Relaxed surfaces of VAsO5 (Cc)

Miller indices refer to the conventional cell with roughly a = 7.5 Å, b = 7.0 Å, c = 7.4 Å, beta = 117.4°. A slab's termination, or an adsorbate's site, needn't be the most stable one. Unless it was free, the lattice is the bulk crystal's, which may come from another functional.

A (111) slab (8 As, 40 O and 8 V atoms), relaxed in r2SCAN+rVV10 with the first 24 atoms held:
56
Lattice="5.104 0 0 2.847 9.8651 0 0 0 28.7954" pbc="T T F"
As 4.871 4.084 12.333
O 5.903 7.08 12.347
O 5.03 9.687 12.474
O 3.277 7.672 12.649
O 1.343 4.522 12.679
V 3.21 1.342 12.941
O 4.698 2.503 12.857
V 2.246 6.142 13.058
As 4.818 8.15 13.098
O 3.81 5.107 13.153
O 4.276 0.255 14.018
O 2.335 2.034 14.056
O 1.964 6.356 14.595
O 4.965 8.199 14.778
As 4.502 0.268 15.702
O 5.534 3.263 15.716
O 4.661 5.87 15.843
O 0.974 0.705 16.048
O 2.908 3.855 16.018
O 7.177 8.552 16.226
V 5.689 7.391 16.31
V 1.877 2.326 16.427
O 3.441 1.291 16.522
As 4.449 4.334 16.467
O 4.724 8.396 6.995
As 5.005 7.993 8.52
O 4.575 6.243 8.751
O 3.405 0.952 8.918
O 2.65 3.578 8.978
O 6.578 8.212 9.172
O 0.759 1.525 9.265
V 3.603 5.035 9.6
As 2.309 2.014 9.661
O 3.986 8.731 9.712
V 7.595 9.764 9.681
O 4.77 4.176 10.615
O 2.684 5.798 10.626
O 4.491 0.135 11.21
O 2.547 2.185 11.321
O 6.705 6.309 17.416
O 4.81 8.131 17.375
O 1.635 2.546 17.957
O 4.417 4.397 18.148
As 1.921 6.347 19.122
O 2.963 9.36 19.275
O 3.503 6.755 19.392
O 2.669 0.131 19.504
O 4.758 2.026 19.621
O 1.642 4.713 19.584
V 5.174 3.733 19.654
O 5.962 7.347 19.913
V 4.427 8.486 19.898
As 4.166 0.47 20.263
O 4.341 4.366 20.802
O 4.232 8.575 21.431
O 4.258 0.444 21.862

A (010) slab (6 As, 30 O and 6 V atoms), relaxed in r2SCAN+rVV10:
42
Lattice="7.3537 0 0 -3.4403 6.6356 0 0 0 24.9605" pbc="T T F"
O -1.188 3.325 7.522
O 1.727 3.045 7.806
O -0.549 6.115 7.75
O 4.104 4.296 8.587
O 4.426 1.567 8.657
O 1.832 5.786 8.796
V 5.454 2.956 8.861
V 3.586 0.029 9.028
As 1.282 2.282 9.148
As 2.902 4.826 9.599
O 2.062 0.925 9.75
O -0.317 2.157 9.655
O 2.04 3.528 10.474
O -0.015 5.65 10.622
O 5.367 3.688 10.688
O 3.647 5.865 10.742
As -0.97 4.655 11.582
O 0.746 1.252 12.085
O 3.428 2.112 12.246
V 3.89 6.537 12.38
O 5.551 0.448 12.484
O 0.154 3.766 12.477
V 1.933 3.219 12.581
O -1.969 5.43 12.715
O 2.703 4.57 12.875
As 4.427 1.337 13.378
O 1.69 2.547 14.218
O 3.41 0.37 14.272
O 5.382 2.333 14.338
O 0.084 0.21 14.486
O 4.019 4.243 15.211
O 1.64 5.475 15.306
As 0.945 1.509 15.361
As 3.239 5.599 15.813
V 5.543 3.347 15.933
V 0.057 6.274 16.099
O -0.125 2.468 16.164
O -0.971 4.885 16.304
O 2.148 0.978 16.373
O 4.848 2.797 17.21
O 3.684 6.363 17.155
O 4.209 0.007 17.438

A (111) slab (8 As, 40 O and 8 V atoms), relaxed in r2SCAN+rVV10 with the first 24 atoms held:
56
Lattice="5.104 0 0 2.847 9.8651 0 0 0 27.8528" pbc="T T F"
As 4.502 0.268 11.573
O 5.534 3.263 11.587
O 4.661 5.87 11.714
O 0.974 0.705 11.919
O 2.908 3.855 11.889
O 7.177 8.552 12.097
V 5.689 7.391 12.181
V 1.877 2.326 12.298
As 4.449 4.334 12.338
O 3.441 1.291 12.393
O 6.754 6.303 13.258
O 4.813 8.082 13.296
O 1.595 2.539 13.835
O 4.596 4.383 14.018
As 1.876 6.316 14.942
O 2.909 9.312 14.956
O 4.292 2.054 15.083
O 2.539 0.039 15.258
O 3.452 6.754 15.288
O 1.704 4.735 15.466
V 5.32 3.574 15.55
As 4.08 0.517 15.707
V 4.355 8.375 15.667
O 5.919 7.339 15.762
O 3.851 2.219 7.273
O 3.452 4.918 7.724
O 6.05 4.218 7.836
O 5.807 6.904 8.011
As 4.514 3.618 8.112
O 5.198 9.509 8.143
V 2.097 5.85 8.479
O 3.215 7.509 8.473
V 3.173 1.263 8.765
As 4.781 8.01 8.83
O 1.915 1.854 9.496
O 4.193 2.87 9.566
O 4.243 0.301 9.883
O 2.024 5.631 10.018
O 5.09 8.094 10.482
O 4.474 4.332 16.638
O 1.254 2.523 16.672
O 4.074 8.571 17.197
O 4.259 0.765 17.359
O 6.611 8.358 17.916
O 2.889 5.86 18.267
As 1.494 2.54 18.377
O 3.024 3.141 18.654
O 1.273 0.942 18.904
As 6.888 7.013 18.908
V 7.66 9.692 18.926
V 4.075 4.731 19.14
O 5.496 3.545 19.164
O 5.457 6.224 19.251
O 3.89 0.593 19.912
O 2.699 8.055 19.949
O 3.634 4.859 20.621

A (110) slab (6 As, 30 O and 6 V atoms), relaxed in r2SCAN+rVV10 with the first 16 atoms held:
42
Lattice="5.104 0 0 2.4783 6.9235 0 0 0 28.6041" pbc="T T F"
O 4.221 1.398 11.724
O 4.329 4.11 12.08
V 2.842 3.137 12.718
O 1.814 1.581 13.05
O 1.966 4.284 13.356
O 3.907 2.711 14.188
O 5.166 6.166 14.208
O 2.539 6.829 14.183
As 1.602 0.543 14.343
V 6.612 5.693 15.285
As 4.133 3.542 15.653
O 5.709 4.092 15.743
O 1.749 1.403 15.786
O 3.072 4.834 15.872
O 6.331 6.627 16.524
O 3.961 2.415 16.88
O 3.587 5.181 6.748
O 2.283 3.137 8.245
V 3.107 4.801 8.202
O 2.208 6.02 8.851
O 5.488 1.633 9.414
O 4.524 4.64 9.38
O 2.992 0.822 9.5
As 1.956 2.157 9.566
V 4.52 0.41 10.512
As 4.575 5.313 10.932
O 2.139 3.079 10.995
O 3.488 6.578 11.194
O 6.124 5.824 11.253
V 2.492 1.368 17.464
O 4.2 6.65 17.975
O 1.574 2.441 18.17
O 3.754 1.246 19.031
O 2.217 5.058 19.074
O 4.73 4.215 19.233
As 3.724 5.829 19.372
As 4.137 2.608 19.9
V 6.499 4.046 20.395
O 5.546 2.433 20.77
O 3.996 6.513 20.794
O 2.911 3.172 20.913
O 6.242 4.987 21.597

A (101) slab (12 As, 60 O and 12 V atoms), relaxed in r2SCAN+rVV10 with the first 30 atoms held:
84
Lattice="6.9526 0 0 0 12.6704 0 0 0 27.4203" pbc="T T F"
O 6.891 0.032 12.026
O 3.538 6.367 12.026
O 4.658 3.049 12.438
O 1.95 4.363 12.364
O 5.771 9.384 12.438
O 1.526 10.698 12.364
As 0.949 3.034 12.523
As 2.527 9.369 12.523
O 1.953 1.694 12.566
O 1.523 8.029 12.566
V 1.859 6.192 12.848
V 1.618 12.527 12.848
O 0.014 6.014 13.057
O 3.462 12.349 13.057
O 0.062 3.164 13.952
O 3.415 9.499 13.952
O 5.426 1.16 14.29
O 5.003 7.495 14.29
O 2.294 6.181 14.364
As 6.004 6.166 14.449
O 1.182 12.516 14.364
As 4.425 12.501 14.449
O 4.999 4.826 14.492
O 5.429 11.162 14.492
V 5.335 2.989 14.773
V 5.094 9.324 14.773
O 3.49 2.811 14.982
O 6.938 9.146 14.982
O 6.891 6.296 15.877
O 3.538 12.632 15.877
O 3.979 3.286 7.31
O 6.45 9.622 7.31
O 2.07 1.534 8.336
O 1.406 7.869 8.336
As 2.852 3.132 8.444
O 1.67 4.466 8.399
As 0.624 9.467 8.444
O 1.806 10.802 8.399
V 1.771 6.209 8.998
V 1.705 12.545 8.998
O 3.507 6.284 9.228
O 6.921 12.619 9.228
O 3.395 3.223 10.077
O 0.081 9.558 10.077
O 4.936 1.24 10.396
O 5.493 7.575 10.396
O 5.422 4.89 10.539
O 1.201 6.202 10.463
O 5.007 11.225 10.539
O 2.275 12.537 10.463
As 4.488 6.269 10.658
As 5.941 12.604 10.658
V 5.052 3.062 10.931
V 5.377 9.397 10.931
O 6.903 2.871 11.12
O 3.525 9.206 11.12
O 1.468 4.263 16.188
O 2.008 10.599 16.188
O 1.433 1.577 16.319
As 2.43 2.915 16.323
O 5.777 2.98 16.276
O 2.043 7.913 16.319
As 1.046 9.251 16.323
O 4.652 9.315 16.276
V 1.654 6.097 16.77
V 1.822 12.433 16.77
O 3.415 5.815 17.074
O 0.061 12.15 17.074
O 3.202 2.934 17.838
O 0.275 9.27 17.838
O 5.4 1.182 18.221
O 1.088 6.183 18.214
O 5.029 7.517 18.221
O 2.389 12.518 18.214
O 5.355 4.603 18.372
O 5.074 10.938 18.372
V 4.81 2.849 18.633
As 4.284 5.979 18.593
V 5.619 9.184 18.633
As 6.145 12.314 18.593
O 3.439 5.979 19.955
O 0.037 12.314 19.955
O 4.437 2.788 20.135
O 5.992 9.123 20.135
